Relaxed structures: amorphous SiO2/HfO2 with an oxide layer of 75% Yb and 25% B

Each slab has the added oxide between SiO2 below and HfO2 above. Learned potentials melted, quenched and relaxed it. DFT then relaxed only its middle, for up to 12 steps.

A slab (B2Hf24O108Si24Yb6), relaxed in r2SCAN:
164
Lattice="10.5 0 0 0 10.5 0 0 0 29" pbc="T T F"
O 6.786 10.088 5.197
O 1.712 0.873 5.326
O 9.535 0.22 5.403
O 4.285 0.281 5.391
O 4.627 8.132 5.457
O 3.583 2.873 5.749
O 4.343 5.45 5.704
O 7.779 2.079 5.757
O 2.183 6.984 5.772
Si 5.308 9.598 5.808
Si 8.001 0.454 5.935
Si 3.167 1.306 5.958
Si 0.483 0.132 6.137
O 9.868 6.897 6.082
Si 3.774 6.914 6.168
O 8.024 4.979 6.348
O 0.832 9.074 6.411
Si 4.42 4.039 6.532
Si 0.841 7.464 6.56
Si 7.532 3.424 6.681
O 5.934 3.531 6.739
Si 8.569 6.41 6.971
O 7.524 7.674 7.213
O 5.565 9.463 7.405
O 7.997 10.326 7.465
O 0.487 0.898 7.584
O 3.092 1.121 7.563
O 3.866 6.94 7.813
O 8.294 2.97 8.032
O 3.903 4.361 8.046
Si 7.041 9.083 7.967
O 1.005 6.893 8.084
Si 1.804 0.98 8.529
O 9.058 6.115 8.481
Si 3.947 5.738 8.919
Si 10.349 6.778 9.231
O 1.89 10.037 9.331
O 7.044 8.963 9.547
Si 7.907 2.781 9.592
O 1.669 2.035 9.769
O 5.326 5.964 9.76
O 10.385 8.309 9.796
O 6.329 3.206 9.896
O 2.673 5.635 9.919
O 8.058 1.278 10.044
Si 1.169 9.091 10.42
O 8.803 3.788 10.469
O 10.443 5.856 10.573
O 7.844 6.26 10.873
O 3.969 3.804 11.109
Si 6.255 6.171 11.083
O 2.299 8.101 11.082
Yb 7.118 10.341 11.056
Si 9.049 5.189 11.2
Si 5.527 3.448 11.264
Si 2.716 4.795 11.287
Si 1.603 2.13 11.406
O 1.577 3.745 11.74
O 0.636 9.825 11.73
O 5.694 7.496 11.807
O 2.921 1.329 12.026
O 6.097 4.79 11.99
O 0.221 1.71 12.129
O 5.527 2.013 12.068
O 5.12 10.028 12.189
O 8.631 10.385 12.436
O 2.621 5.907 12.502
Si 10.159 0.247 12.625
Si 2.464 7.577 12.598
Si 4.386 0.971 12.658
O 9.293 5.043 12.761
Si 5.248 8.523 12.979
O 3.72 8.191 13.381
O 1.198 7.709 13.568
Yb 0.473 5.641 13.716
O 10.459 0.087 14.223
O 6.279 8.487 14.163
O 4.404 0.924 14.254
O 9.729 6.725 15.141
O 0.717 4.2 15.159
Yb 0.326 8.568 15.392
Yb 7.617 7.607 15.547
Hf 9.512 0.733 15.98
O 8.752 9.408 15.989
Hf 4.592 1.483 16.127
O 5.29 3.359 16.089
O 8.721 2.58 16.215
O 2.829 2.388 16.293
Yb 9.353 4.629 16.258
O 7.454 5.632 16.339
O 2.343 6.152 16.313
O 0.718 0.104 16.644
Hf 2.034 4.135 16.664
O 1.88 8.417 16.833
O 6.498 1.007 16.869
B 2.663 7.279 17.005
B 5.075 3.945 17.268
O 6.607 7.867 17.449
O 3.881 4.456 17.747
O 3.906 0.438 17.815
O 0.519 4.078 17.893
O 3.68 7.465 17.895
O 8.93 0.739 18.023
O 9.063 7.32 18.018
Hf 7.611 2.392 18.064
Yb 7.3 9.716 18.228
Hf 1.995 10.176 18.152
O 6.026 3.864 18.299
O 8.517 4.332 18.251
Hf 7.39 6.178 18.282
O 1.225 1.236 19.094
O 0.595 9.276 19.292
O 6.507 1.346 19.373
O 5.81 6.146 19.584
Hf 4.51 7.759 19.629
O 5.743 9.342 19.602
Hf 10.004 0.608 19.74
Hf 4.703 0.664 19.721
Hf 9.986 4.449 19.652
Hf 4.527 4.471 19.747
Hf 10.025 7.643 19.704
O 0.63 6.048 19.777
O 9.002 2.481 20.017
O 3.82 2.548 20.118
O 3.264 9.538 20.073
O 8.658 9.466 20.115
O 3.376 5.986 20.226
O 8.574 5.974 20.174
O 4.593 0.742 21.799
O 9.842 0.739 21.798
O 4.593 4.245 21.8
O 9.844 4.241 21.797
O 4.594 7.743 21.799
O 9.843 7.739 21.797
O 2.065 0.742 21.995
O 7.314 0.74 21.993
O 2.065 4.241 21.996
O 7.316 4.24 21.994
O 2.065 7.742 21.994
O 7.314 7.74 21.993
Hf 3.177 2.492 22.284
Hf 8.427 2.49 22.279
Hf 3.178 5.993 22.283
Hf 8.428 5.99 22.28
Hf 3.179 9.492 22.282
Hf 8.427 9.491 22.28
Hf 0.592 0.739 23.384
Hf 5.842 0.739 23.384
Hf 0.59 4.24 23.383
Hf 5.842 4.24 23.385
Hf 0.59 7.739 23.383
Hf 5.841 7.74 23.383
O 1.736 2.49 23.807
O 4.544 2.494 23.758
O 6.986 2.49 23.806
O 9.793 2.493 23.755
O 1.735 5.99 23.805
O 4.544 5.997 23.759
O 6.986 5.989 23.805
O 9.794 5.992 23.756
O 1.736 9.491 23.807
O 4.545 9.493 23.758
O 6.987 9.489 23.803
O 9.794 9.491 23.755

A slab (B2Hf24O108Si24Yb6), relaxed in r2SCAN:
164
Lattice="10.5 0 0 0 10.5 0 0 0 29" pbc="T T F"
O 10.209 9.089 5.397
O 7.659 10.104 5.387
O 9.969 1.146 5.484
O 5.818 1.536 5.502
O 5.078 9.391 5.462
O 4.571 6.675 5.578
O 2.568 8.235 5.597
O 1.618 2.688 5.747
O 4.926 4.071 5.949
Si 9.177 10.267 5.917
Si 6.171 0 5.963
O 2.42 5.132 5.988
O 7.561 3.459 6.136
Si 4.148 8.184 6.051
Si 1.2 8.951 6.111
O 1.77 10.483 6.123
Si 0.911 1.338 6.253
Si 6.017 2.934 6.341
Si 4.015 5.354 6.366
Si 1.333 4.062 6.582
O 10.188 4.301 6.589
Si 8.727 3.839 7.226
O 0.701 8.116 7.415
O 6.209 0.022 7.593
O 9.097 10.41 7.557
O 4.386 8.223 7.674
O 0.667 1.459 7.853
O 5.759 2.565 7.912
O 4.184 5.686 7.975
O 1.819 3.884 8.103
O 8.077 5.046 8.087
O 8.884 2.545 8.199
Si 9.695 1.157 8.443
Si 5.887 1.155 8.703
Si 4.749 7.035 8.734
O 6.361 6.863 8.944
Si 0.97 7.788 8.95
O 1.587 6.339 9.218
O 2.142 8.993 9.247
O 4.465 0.281 9.27
Si 1.422 4.714 9.449
Si 7.186 5.507 9.394
O 10.204 8.415 9.793
Si 3.624 9.437 9.827
O 9.857 0.697 9.947
O 10.383 4.609 9.87
O 6.935 1.068 9.953
O 4.302 7.916 10.039
O 6.122 4.447 10.103
O 2.353 4.148 10.627
O 8.21 5.771 10.586
Si 9.965 9.769 10.661
Si 9.618 5.221 11.207
Si 7.284 0.408 11.441
O 8.455 9.637 11.355
O 3.286 9.896 11.369
O 4.425 3.002 11.622
Si 5.598 4.151 11.632
O 2.068 1.661 11.735
Si 2.8 3.11 11.795
O 0.578 9.918 11.817
O 10.163 6.573 11.892
O 5.966 10.317 12.106
Si 2.029 0.081 12.19
O 4.88 5.502 12.228
O 8.104 1.495 12.323
O 9.608 4.037 12.27
O 6.855 7.319 12.564
O 6.743 3.693 12.676
Yb 8.811 7.825 12.81
O 2.41 3.793 13.227
Si 5.505 6.778 13.163
O 4.173 7.76 13.153
Hf 4.564 9.786 13.445
Si 7.601 2.546 13.488
O 2.514 10.202 13.652
Yb 3.024 5.816 13.937
Yb 0.106 3.902 14.079
O 6.582 1.602 14.329
O 1.031 6.149 14.275
O 4.341 1.048 14.614
O 8.632 3.065 14.608
O 5.394 6.115 14.641
O 0.859 1.892 14.783
O 8.484 7.411 14.842
O 5.823 9.12 14.782
O 0.099 8.915 14.917
B 5.409 1.849 14.951
Yb 2.892 2.614 15.363
Hf 10.398 6.989 15.635
O 3.177 4.743 15.677
Hf 0.166 0.254 15.77
O 5.138 2.89 15.77
O 9.961 4.905 15.847
Hf 7.354 8.747 15.899
O 8.565 10.295 15.949
Yb 5.227 4.945 16.368
Hf 8.834 3.672 16.904
O 7.309 4.977 16.965
O 1.356 10.023 17.121
O 9.699 1.714 17.159
O 2.245 2.368 17.281
O 0.688 6.909 17.446
O 8.263 7.65 17.453
O 6.58 9.783 17.526
O 7.247 2.379 17.7
Hf 8.202 0.575 17.884
O 5.382 6.248 18.089
O 9.361 4.739 18.548
B 8.979 8.216 18.543
O 9.355 9.512 18.596
Hf 7.383 6.042 18.712
O 3.741 9 18.745
O 4.354 3.832 18.83
Hf 1.833 9.427 18.89
O 4.452 1.22 19.056
Hf 2.76 2.461 19.055
Hf 5.945 2.573 19.22
Hf 0.352 5.966 19.16
Hf 5.528 9.596 19.237
O 9.234 7.238 19.473
O 1.889 4.495 19.633
Yb 3.974 5.827 19.553
O 1.817 0.746 19.718
O 6.958 0.722 19.691
O 1.73 7.53 19.744
O 6.611 7.881 19.703
O 6.836 4.367 19.757
O 0.284 2.524 21.35
O 5.534 2.526 21.355
O 0.289 6.027 21.353
O 5.537 6.024 21.354
O 0.287 9.528 21.353
O 5.537 9.527 21.355
O 8.063 2.525 21.55
O 8.065 6.025 21.548
O 2.812 2.526 21.552
O 2.816 6.024 21.551
O 2.815 9.526 21.551
O 8.064 9.525 21.557
Hf 1.701 0.774 21.836
Hf 6.952 0.775 21.84
Hf 1.702 4.275 21.837
Hf 6.951 4.275 21.837
Hf 1.704 7.775 21.837
Hf 6.953 7.775 21.839
Hf 4.287 2.525 22.942
Hf 9.539 2.524 22.938
Hf 4.289 6.023 22.941
Hf 9.538 6.024 22.938
Hf 4.289 9.525 22.94
Hf 9.541 9.524 22.941
O 0.337 0.776 23.31
O 5.585 0.777 23.312
O 0.334 4.274 23.308
O 5.584 4.274 23.311
O 0.336 7.776 23.309
O 5.586 7.773 23.311
O 3.144 0.775 23.363
O 8.395 0.777 23.366
O 3.142 4.276 23.366
O 8.393 4.275 23.361
O 3.145 7.776 23.363
O 8.395 7.772 23.365

A slab (B2Hf24O108Si24Yb6), relaxed in r2SCAN:
164
Lattice="10.5 0 0 0 10.5 0 0 0 30" pbc="T T F"
O 7.376 3.233 5.491
O 6.539 0.26 5.899
Si 7.037 1.801 6.277
O 9.09 5.178 6.392
O 6.461 5.6 6.445
Si 7.638 4.477 6.532
O 8.537 1.467 6.804
O 4.227 7.091 6.905
O 10.352 9.984 6.861
O 5.668 2.308 7.016
O 6.605 8.215 6.964
O 0.634 2.072 7.085
O 10.481 7.232 7.12
Si 6.073 9.755 7.116
Si 5.798 6.813 7.275
O 4.453 9.65 7.253
Si 9.944 0.983 7.391
O 2.06 8.692 7.386
O 3.15 3.108 7.482
O 0.946 4.693 7.493
Si 10.15 5.696 7.517
Si 0.469 8.68 7.637
Si 3.575 8.362 7.723
Si 1.544 3.213 7.822
O 7.687 3.846 8.03
Si 4.573 2.698 8.142
O 6.627 10.364 8.532
O 5.784 6.479 8.882
O 9.738 0.863 8.991
O 9.519 5.755 9.01
O 4.537 1.378 9.098
O 5.279 3.87 9.057
O 0.088 8.867 9.219
O 3.736 7.984 9.312
O 1.504 2.949 9.41
Si 6.876 3.673 9.415
Si 5.978 0.838 9.664
O 6.967 2.11 10.009
Si 4.848 7.069 10.032
Si 9.946 10.117 10.057
O 7.589 4.591 10.492
Si 9.119 5.181 10.497
O 4.154 5.839 10.711
O 8.525 9.976 10.764
Si 1.18 3.457 10.949
O 10.117 3.967 10.904
O 5.654 0.103 11.039
O 5.697 7.93 11.099
O 0.557 10.358 11.233
O 2.043 4.747 11.409
O 8.947 6.226 11.733
Si 3.306 5.517 12.03
Si 5.542 9.259 11.967
O 1.47 2.378 12.115
Yb 7.936 0.676 12.335
Si 0.447 10.099 12.844
O 4.407 4.669 12.897
O 2.921 6.839 12.852
O 4.215 9.335 12.902
O 6.754 9.573 12.982
O 0.675 8.519 13.227
Si 8.374 6.197 13.252
O 9.656 0.359 13.418
O 6.817 5.677 13.492
O 1.849 0.078 13.612
O 6.474 1.637 13.668
Hf 2.247 2.107 13.947
Hf 2.53 8.469 13.867
O 8.447 7.631 13.966
Si 5.442 5.034 14.094
O 9.386 5.244 14.136
B 5.503 2.411 14.182
O 4.23 1.803 14.282
O 2.197 3.967 14.402
Yb 5.46 10.335 14.581
O 5.773 3.601 14.769
O 5.867 8.273 14.958
O 4.613 5.798 15.281
O 2.512 7.296 15.612
Si 9.445 5.194 15.748
Hf 7.775 8.131 15.691
O 3.689 9.54 15.672
O 1.577 1.667 15.924
O 7.176 10.206 15.908
Yb 2.493 5.157 15.954
Hf 4.527 7.652 16.223
O 8.258 4.247 16.274
O 0.319 4.555 16.383
O 9.348 6.656 16.506
O 9.285 9.328 16.673
O 6.584 6.979 16.859
Si 8.277 0.069 17.05
O 8.972 1.535 17.026
Yb 2.725 0.211 17.214
Hf 0.608 2.672 17.36
O 5.977 2.007 17.485
Hf 7.603 3.071 17.704
O 2.347 3.842 17.798
Yb 10.414 8.143 18.028
O 4.551 7.877 18.192
O 1.504 9.424 18.272
O 4.544 5.18 18.372
O 7.607 10.221 18.499
O 4.307 10.448 18.607
O 1.336 1.423 18.661
O 9.587 3.3 18.683
Hf 6.159 6.437 18.673
O 7.324 4.806 18.779
Yb 9.43 5.475 18.862
Si 3.441 4.172 19.019
O 0.97 6.443 18.978
O 8.295 7.333 19.007
Hf 5.479 1.401 19.307
O 4.104 2.811 19.574
O 7.285 2.341 19.722
B 2.112 6.397 19.778
O 9.867 9.145 19.864
Hf 4.257 8.868 20.037
Hf 0.944 10.455 19.996
Hf 7.791 8.983 20.081
O 2.624 5.097 20.159
O 2.812 7.47 20.198
O 6.084 7.739 20.24
Hf 8.946 2.82 20.619
O 6.114 10.323 20.619
O 9.859 1.084 20.695
O 9.605 4.787 20.745
O 2.792 10.254 20.695
O 0.998 3.793 22.282
O 4.492 3.794 22.281
O 7.995 3.798 22.276
O 0.993 9.044 22.279
O 4.501 9.045 22.277
O 7.991 9.046 22.279
O 0.994 1.069 22.479
O 4.497 1.069 22.473
O 7.995 1.074 22.464
O 0.998 6.319 22.475
O 4.495 6.321 22.471
O 7.995 6.322 22.472
Hf 2.746 5.204 22.767
Hf 6.244 5.206 22.762
Hf 9.745 5.207 22.762
Hf 2.744 10.456 22.762
Hf 6.247 10.454 22.762
Hf 9.742 10.456 22.763
Hf 0.995 2.542 23.866
Hf 4.497 2.538 23.864
Hf 7.995 2.54 23.858
Hf 0.995 7.79 23.862
Hf 4.497 7.79 23.862
Hf 7.994 7.791 23.863
O 2.744 3.832 24.241
O 6.244 3.831 24.232
O 9.743 3.834 24.234
O 2.745 9.083 24.231
O 6.244 9.082 24.238
O 9.74 9.083 24.235
O 2.747 1.391 24.29
O 6.249 1.389 24.287
O 9.74 1.392 24.29
O 2.747 6.642 24.29
O 6.244 6.64 24.289
O 9.745 6.642 24.288

A slab (B2Hf24O108Si24Yb6), relaxed in r2SCAN:
164
Lattice="10.5 0 0 0 10.5 0 0 0 29" pbc="T T F"
O 6.931 1.698 5.152
O 6.355 4.455 5.381
O 7.755 9.486 5.376
O 8.863 3.273 5.5
O 6.727 7.056 5.651
O 9.401 7.14 5.739
Si 7.271 3.165 5.795
Si 6.895 0.259 5.953
O 0.881 2.665 5.988
Si 8.002 7.991 6.037
O 5.298 10.439 5.955
O 4.234 6.1 6.066
Si 5.842 5.8 6.196
O 1.516 6.285 6.204
O 3.029 1.208 6.573
Si 10.006 3.238 6.638
O 3.01 3.944 6.596
Si 10.464 6.344 6.745
Si 2.876 5.554 6.789
Si 2.219 2.569 6.907
O 10.113 4.796 7.084
Si 4.367 0.51 7.159
O 7.133 3.147 7.408
O 7.339 0.576 7.512
O 8.03 8.326 7.622
O 6.109 5.636 7.784
O 9.803 2.257 7.956
O 5.075 1.674 8.061
O 4.183 9.731 8.121
O 10.271 7.116 8.169
Si 6.678 1.872 8.279
O 2.779 5.827 8.389
O 1.797 2.549 8.487
Si 8.895 7.682 8.827
Si 0.354 2.825 9.182
Si 6.254 6.363 9.205
O 5.275 7.654 9.245
Si 5.073 9.235 9.447
O 7.839 6.635 9.486
O 0.691 4.381 9.555
O 6.812 2.219 9.826
Si 2.057 5.301 9.768
O 6.618 9.748 9.788
O 9.195 8.861 9.857
O 5.741 5.36 10.311
O 10.422 2.223 10.649
O 3.214 4.59 10.684
O 1.367 6.466 10.668
Si 7.971 9.549 10.681
O 4.243 9.704 10.741
O 8.592 0.458 11.088
Si 6.446 2.418 11.403
Si 4.665 4.914 11.423
Si 9.194 1.79 11.694
O 5.335 3.487 11.839
O 9.43 6.476 11.884
Si 4.347 0.194 12.032
O 5.836 1.021 12.017
O 3.107 1.205 12.02
O 7.947 2.793 11.958
Si 0.504 6.082 11.994
O 7.752 8.636 11.992
O 0.852 4.615 12.623
O 4.539 5.998 12.59
Si 8.403 7.369 12.817
Yb 1.702 2.439 12.854
O 10.024 1.632 13.109
O 1.129 7.066 13.163
O 7.144 6.595 13.385
O 4.661 9.828 13.368
O 3.139 3.686 13.88
O 7.997 0.701 13.968
O 9.332 7.921 14.044
Hf 5.358 6.948 14.203
B 9.251 1.135 14.298
Si 0.437 8.073 14.287
O 0.9 9.568 14.293
Hf 6.147 0.21 14.511
Yb 1.791 5.346 14.569
O 2.388 1.55 14.847
O 5.06 1.883 14.914
Si 3.617 2.61 15.016
O 3.593 6.441 15.119
O 5.997 8.713 15.263
O 9.854 1.187 15.474
O 0.989 7.205 15.578
O 6.011 5.728 15.659
O 0.634 4.138 15.866
Yb 1.191 0.258 15.99
O 3.503 3.483 16.422
O 8.116 3.749 16.414
O 6.77 0.392 16.453
Yb 4.232 5.516 16.843
B 1.278 7.796 16.907
O 2.145 8.99 16.877
Hf 7.506 5.517 17.046
Hf 6.614 9.015 17.233
O 7.891 7.479 17.269
Hf 10.025 3.712 17.383
O 0.019 8.191 17.437
Yb 6.883 2.306 17.486
O 2.028 6.762 17.774
O 1.686 1.352 17.927
O 9.314 5.452 18.021
O 5.133 7.144 17.957
O 4.807 1.992 18.177
O 8.891 2.038 18.187
O 6.239 4.673 18.316
Hf 2.961 2.917 18.373
Yb 3.459 8.433 18.446
O 5.202 9.713 18.408
O 1.157 4.033 18.746
O 7.999 9.573 18.677
Hf 9.284 7.89 18.814
O 3.621 4.768 18.942
Hf 1.712 5.804 19.571
O 10.327 9.729 19.595
Hf 1.403 0.417 19.748
Hf 4.884 0.685 19.681
Hf 8.776 0.691 19.66
Hf 5.357 6.002 19.681
O 3.159 9.941 19.846
O 6.834 1.445 19.942
O 0.125 6.968 20.055
O 3.438 6.991 20.137
O 6.909 7.055 20.129
O 10.463 1.748 20.235
O 3.234 1.951 20.157
O 1.657 0.582 21.788
O 5.16 0.583 21.787
O 8.655 0.576 21.785
O 1.651 5.831 21.786
O 5.158 5.833 21.783
O 8.661 5.826 21.784
O 1.658 3.107 21.976
O 5.157 3.109 21.974
O 8.657 3.102 21.98
O 1.657 8.357 21.977
O 5.157 8.359 21.975
O 8.659 8.354 21.977
Hf 3.407 1.992 22.269
Hf 6.906 1.989 22.27
Hf 10.408 1.988 22.268
Hf 3.406 7.243 22.266
Hf 6.906 7.24 22.264
Hf 10.407 7.237 22.27
Hf 1.657 4.575 23.368
Hf 5.157 4.576 23.365
Hf 8.657 4.574 23.368
Hf 1.658 9.824 23.369
Hf 5.158 9.825 23.368
Hf 8.657 9.823 23.368
O 3.408 0.617 23.739
O 6.908 0.616 23.744
O 10.405 0.614 23.74
O 3.405 5.867 23.736
O 6.907 5.867 23.736
O 10.405 5.865 23.744
O 3.408 3.426 23.794
O 6.904 3.426 23.794
O 10.409 3.423 23.794
O 3.408 8.675 23.796
O 6.906 8.674 23.791
O 10.408 8.673 23.796

A slab (B2Hf24O108Si24Yb6), relaxed in r2SCAN:
164
Lattice="10.5 0 0 0 10.5 0 0 0 29" pbc="T T F"
O 0.493 5.216 5.16
O 2.573 7.153 5.348
O 10.473 7.84 5.603
O 10.097 2.412 5.763
Si 1.056 6.641 5.785
O 5.292 7.533 5.867
O 3.752 9.564 5.9
O 7.954 8.522 6.013
Si 0.107 3.94 6.152
O 7.368 5.939 6.227
Si 3.743 7.962 6.2
O 5.491 1.182 6.366
Si 6.806 7.455 6.483
O 10.063 10.273 6.49
O 2.925 1.389 6.639
Si 9.496 8.738 6.555
Si 4.159 0.345 6.792
O 8.011 1.134 6.9
Si 9.605 1.288 6.872
O 1.523 3.655 6.856
O 6.892 3.44 7.02
O 9.396 4.462 7.089
Si 6.64 1.864 7.297
Si 7.82 4.749 7.253
O 1.114 6.364 7.377
Si 2.595 2.684 7.529
O 3.906 3.559 7.848
O 3.295 7.754 7.764
O 6.683 7.696 8.095
O 9.544 8.254 8.116
O 5.128 5.672 8.316
O 4.412 10.347 8.328
O 10.08 1.79 8.366
Si 2.109 6.927 8.509
O 7.615 5.301 8.771
O 6.284 1.548 8.863
O 2.072 2.208 8.965
Si 4.027 4.717 8.969
Si 6.416 6.373 8.979
O 2.713 5.622 9.246
O 1.318 7.88 9.527
Si 5.186 0.593 9.556
Si 0.529 2.299 9.585
Si 10.175 7.876 9.581
O 0.25 3.853 9.972
O 9.784 6.406 10.163
O 4.446 4.083 10.392
O 6.372 6.7 10.518
O 5.946 10.049 10.51
O 4.284 1.459 10.563
O 9.872 9.101 10.59
O 0.088 1.24 10.763
Si 10.377 5.087 11.011
Si 3.969 2.842 11.337
Si 9.831 10.465 11.47
O 4.074 7.456 11.605
O 8.212 0.145 11.789
O 2.466 2.893 11.812
Si 5.614 7.187 11.85
O 9.236 4.38 11.939
Si 6.692 10.068 11.938
O 1.047 5.649 11.96
O 6.518 8.491 12.366
O 4.932 3.001 12.699
Yb 2.365 7.111 12.692
O 10.46 10.353 12.938
O 5.963 6.06 12.996
O 6.049 0.597 13.072
O 7.539 2.707 13.092
Si 8.781 3.753 13.372
Si 6.083 2.182 13.579
Yb 1.518 2.608 13.588
O 9.857 2.629 13.961
O 2.291 8.751 14.055
O 3.644 6.489 14.229
O 8.404 5.007 14.306
O 2.296 0.922 14.389
Yb 4.834 4.771 14.444
Yb 7.378 6.799 14.368
O 8.231 8.849 14.39
Yb 9.222 0.361 14.505
O 2.72 4.209 14.499
O 5.91 8.657 14.965
B 7.088 9.312 14.997
Si 1.844 10.037 14.959
O 5.821 2.749 15.076
B 1.898 4.508 15.549
Yb 3.97 8.046 15.508
O 0.333 10.088 15.666
O 5.929 6.17 15.837
O 7.276 10.426 15.767
O 1.623 5.753 16.031
O 1.297 3.348 16.057
O 2.611 9.646 16.398
O 7.746 1.306 17.622
O 4.849 4.418 17.558
O 7.43 8.038 17.552
O 10.165 8.071 17.561
O 4.908 8.206 17.563
O 5.179 1.044 17.659
O 7.362 4.611 17.66
O 10.047 4.606 17.697
Hf 0.967 9.673 17.747
Hf 6.585 9.978 17.652
O 0.153 1.143 17.842
Hf 0.763 6.302 17.768
Hf 6.212 6.33 17.801
Hf 6.402 2.834 17.861
Hf 0.919 3.063 17.979
O 2.122 7.702 18.266
O 1.954 4.898 18.629
O 2.692 2.543 18.802
O 2.588 10.065 19.027
Hf 8.835 8.079 19.144
Hf 3.927 1.023 19.199
Hf 9.031 1.149 19.17
Hf 3.763 4.399 19.166
Hf 8.74 4.648 19.223
Hf 3.755 8.276 19.18
O 7.828 9.907 19.241
O 7.629 6.386 19.419
O 7.742 2.868 19.457
O 4.737 6.333 19.478
O 5.113 2.817 19.639
O 10.206 6.384 19.628
O 10.316 9.764 19.595
O 10.264 2.9 19.691
O 5.114 9.815 19.659
O 3.873 1.093 21.298
O 9.124 1.091 21.294
O 3.873 4.597 21.3
O 9.125 4.592 21.29
O 3.873 8.093 21.301
O 9.122 8.091 21.291
O 1.153 1.09 21.497
O 6.403 1.09 21.484
O 1.154 4.589 21.494
O 6.403 4.59 21.485
O 1.153 8.092 21.496
O 6.4 8.088 21.492
Hf 0.04 2.839 21.779
Hf 5.288 2.839 21.775
Hf 0.041 6.34 21.776
Hf 5.286 6.337 21.783
Hf 0.04 9.839 21.779
Hf 5.288 9.84 21.778
Hf 2.627 1.09 22.886
Hf 7.874 1.088 22.876
Hf 2.626 4.59 22.887
Hf 7.876 4.587 22.875
Hf 2.626 8.09 22.887
Hf 7.877 8.086 22.877
O 9.171 2.842 23.25
O 9.172 6.337 23.247
O 1.481 2.84 23.311
O 3.923 2.843 23.252
O 6.73 2.837 23.299
O 1.48 6.34 23.307
O 3.923 6.341 23.262
O 6.731 6.336 23.305
O 1.482 9.84 23.31
O 3.925 9.842 23.256
O 6.731 9.841 23.3
O 9.172 9.836 23.25

A slab (B2Hf24O108Si24Yb6), relaxed in r2SCAN:
164
Lattice="10.5 0 0 0 10.5 0 0 0 29" pbc="T T F"
O 1.396 0.926 5.287
O 4.021 1.155 5.328
O 2.792 8.955 5.333
O 6.609 2.054 5.482
O 0.823 3.657 5.592
Si 2.76 0.124 5.747
O 9.337 1.757 5.734
O 4.261 6.503 5.784
O 4.731 3.863 5.857
Si 0.438 2.083 5.977
Si 5.057 2.26 6.015
O 1.676 6.366 6.181
Si 2.963 7.455 6.164
O 9.622 5.495 6.393
Si 7.914 2.068 6.487
Si 0.707 5.04 6.53
Si 5.08 5.308 6.582
O 6.716 5.609 6.595
O 8.079 3.522 7.191
Si 8.201 5.135 7.164
O 2.84 0.066 7.366
O 0.707 1.94 7.559
O 5.08 1.998 7.628
O 3.342 8.028 7.641
O 7.493 1.018 7.678
O 5.368 9.921 7.941
O 1.086 4.467 8.043
O 4.499 5.243 8.111
Si 3.788 9.513 8.134
Si 6.01 0.874 8.357
O 8.447 5.785 8.62
Si 0.792 3.009 8.762
O 2.466 3.1 9.242
Si 3.562 4.389 9.309
O 8.877 8.304 9.461
Si 9.202 6.706 9.723
O 0.339 6.639 9.755
O 3.646 9.49 9.76
O 5.83 1.195 9.92
O 10.275 2.619 9.886
O 8.653 0.466 10.007
O 4.84 3.736 10.125
O 2.746 5.517 10.167
Si 8.975 1.964 10.636
O 7.903 3.117 10.64
Si 8.649 9.448 10.572
Si 1.589 6.464 10.824
Si 5.151 2.34 10.867
O 8.553 6.257 11.139
O 2.366 7.832 11.241
Si 3.685 8.79 11.242
O 3.714 1.732 11.409
O 7.322 9.091 11.409
O 5.055 7.889 11.576
O 9.87 9.362 11.706
O 1.41 0.583 12.038
O 9.456 1.51 12.146
Yb 7.297 4.53 12.054
Si 2.35 1.888 12.25
O 5.988 2.352 12.249
O 1.512 3.209 12.17
O 0.813 6.014 12.191
Si 6.369 8.271 12.448
O 3.773 9.844 12.443
Si 10.402 0.222 12.473
O 5.271 4.888 12.707
Yb 9.348 6.815 13.081
O 7.104 7.033 13.217
Yb 4.964 0.793 13.328
O 9.032 4.799 13.373
Yb 0.715 4.401 13.618
O 6.248 9.398 13.684
O 3.054 1.877 13.826
Si 4.464 5.061 14.04
O 10.276 10.426 14.041
O 2.857 4.82 14.313
O 4.552 6.625 14.647
O 0.645 6.538 14.851
O 6.515 1.349 15.055
O 0.878 2.568 15.221
O 5.384 4.354 15.266
Si 2.42 2.028 15.351
O 8.657 7.044 15.39
O 4.377 10.366 15.376
Yb 6.549 6.438 15.534
Hf 6.508 9.894 15.616
O 2.056 0.427 15.71
Hf 10.021 0.932 15.669
O 8.602 2.269 15.742
Yb 2.728 6.572 15.699
B 3.115 9.968 15.672
B 7.259 2.11 15.941
Si 10.134 7.033 16.043
O 2.724 8.723 16.066
O 8.451 10.045 16.106
O 3.416 2.672 16.425
O 5.821 8.242 16.566
O 0.028 8.551 16.565
O 6.63 2.517 17.114
Hf 4.958 3.835 17.191
O 10.421 6.038 17.294
O 3.559 5.417 17.393
O 6.408 5.365 17.434
O 10.434 0.409 17.642
O 6.58 10.334 17.798
Hf 1.516 9.341 17.917
O 3.298 10.498 17.922
Hf 8.854 9.285 18.011
Hf 4.852 9.149 18.24
O 8.09 7.558 18.473
O 2.874 7.994 18.496
O 4.892 2.475 18.903
O 0.042 8.361 19
Hf 6.739 1.435 19.088
O 1.519 2.502 19.128
O 8.511 2.37 19.151
Hf 3.427 6.235 19.246
Hf 6.793 6.186 19.199
Hf 10.216 6.4 19.231
Hf 3.174 1.429 19.311
O 5.229 7.55 19.29
Hf 10.285 1.544 19.365
O 5.047 5.075 19.743
O 1.53 5.568 19.694
O 8.593 10.4 19.66
O 1.512 10.489 19.734
O 8.575 5.315 19.76
O 5.057 10.489 19.786
O 3.305 1.18 21.371
O 6.794 1.181 21.372
O 10.295 1.18 21.369
O 3.303 6.429 21.37
O 6.797 6.431 21.37
O 10.299 6.431 21.369
O 3.301 3.899 21.56
O 6.803 3.901 21.562
O 10.299 3.9 21.558
O 6.793 9.15 21.571
O 3.298 9.151 21.569
O 10.295 9.152 21.572
Hf 1.551 5.014 21.847
Hf 5.051 5.017 21.847
Hf 8.55 5.015 21.848
Hf 1.546 10.262 21.853
Hf 5.046 10.267 21.858
Hf 8.543 10.264 21.855
Hf 3.299 2.428 22.954
Hf 6.799 2.429 22.956
Hf 10.297 2.428 22.952
Hf 3.297 7.675 22.958
Hf 6.793 7.675 22.959
Hf 10.296 7.674 22.958
O 1.547 1.128 23.325
O 5.047 1.132 23.335
O 8.544 1.129 23.328
O 1.546 6.375 23.325
O 5.048 6.377 23.329
O 8.547 6.377 23.327
O 1.548 3.57 23.372
O 5.05 3.575 23.373
O 8.552 3.573 23.378
O 1.547 8.818 23.381
O 5.044 8.822 23.387
O 8.543 8.819 23.383
